Relaxed crystal structures

YZrNi2H6 (Amm2), relaxed in r2SCAN:
{"group": "Amm2", "cell": {"a": 4.452, "b": 3.533, "c": 10.803}, "sites": [["Y", "2a", 0, 0, 0], ["Zr", "2b", 0.5, 0, 0.2751], ["Ni", "2a", 0, 0, 0.7142], ["Ni", "2b", 0.5, 0, 0.5681], ["H", "2a", 0, 0, 0.2171], ["H", "2b", 0.5, 0, 0.0765], ["H", "4c", 0.273, 0, 0.4469], ["H", "4c", 0.2643, 0, 0.817]]}

Hf3NiH4 (P4/mmm), relaxed in r2SCAN:
{"group": "P4/mmm", "cell": {"a": 3.184, "c": 8.287}, "sites": [["Ni", "1a", 0, 0, 0], ["Hf", "2h", 0.5, 0.5, 0.189], ["Hf", "1b", 0, 0, 0.5], ["H", "4i", 0, 0.5, 0.3489]]}

Ta3NiH4 (P4/mmm), relaxed in r2SCAN:
{"group": "P4/mmm", "cell": {"a": 2.973, "c": 8.421}, "sites": [["Ni", "1a", 0, 0, 0], ["Ta", "2h", 0.5, 0.5, 0.1947], ["Ta", "1b", 0, 0, 0.5], ["H", "4i", 0, 0.5, 0.3467]]}

LiNiIrH7 (R3m), relaxed in PBEsol:
{"group": "R3m", "cell": {"a": 4.698, "c": 11.143}, "sites": [["Ir", "3a", 0, 0, 0], ["Ni", "3a", 0, 0, 0.487], ["Li", "3a", 0, 0, 0.7371], ["H", "3a", 0, 0, 0.1426], ["H", "9b", 0.1969, 0.8031, 0.0456], ["H", "9b", 0.8325, 0.1675, 0.907]]}

Li2FeNiH6 (Fm-3m), relaxed in r2SCAN:
{"group": "Fm-3m", "cell": {"a": 6.512}, "sites": [["Li", "8c", 0.25, 0.25, 0.25], ["Ni", "4b", 0.5, 0.5, 0.5], ["Fe", "4a", 0, 0, 0], ["H", "24e", 0.2483, 0, 0]]}

Li2FeNiH6 (Fm-3m), no spin, relaxed in r2SCAN:
{"group": "Fm-3m", "cell": {"a": 6.419}, "sites": [["Li", "8c", 0.25, 0.25, 0.25], ["Ni", "4b", 0.5, 0.5, 0.5], ["Fe", "4a", 0, 0, 0], ["H", "24e", 0.2513, 0, 0]]}

Cr3NiH4 (P4/mmm), relaxed in r2SCAN:
{"group": "P4/mmm", "cell": {"a": 2.871, "c": 7.568}, "sites": [["Ni", "1a", 0, 0, 0], ["Cr", "2h", 0.5, 0.5, 0.2103], ["Cr", "1b", 0, 0, 0.5], ["H", "4i", 0, 0.5, 0.3601]]}

Cr3NiH4 (P4/mmm), no spin, relaxed in r2SCAN:
{"group": "P4/mmm", "cell": {"a": 2.781, "c": 7.165}, "sites": [["Ni", "1a", 0, 0, 0], ["Cr", "2h", 0.5, 0.5, 0.2122], ["Cr", "1b", 0, 0, 0.5], ["H", "4i", 0, 0.5, 0.3551]]}

Hf2TaNiH4 (P4/mmm), relaxed in r2SCAN:
{"group": "P4/mmm", "cell": {"a": 3.078, "c": 8.499}, "sites": [["Ni", "1a", 0, 0, 0], ["Hf", "2h", 0.5, 0.5, 0.1928], ["Ta", "1b", 0, 0, 0.5], ["H", "4i", 0, 0.5, 0.3569]]}
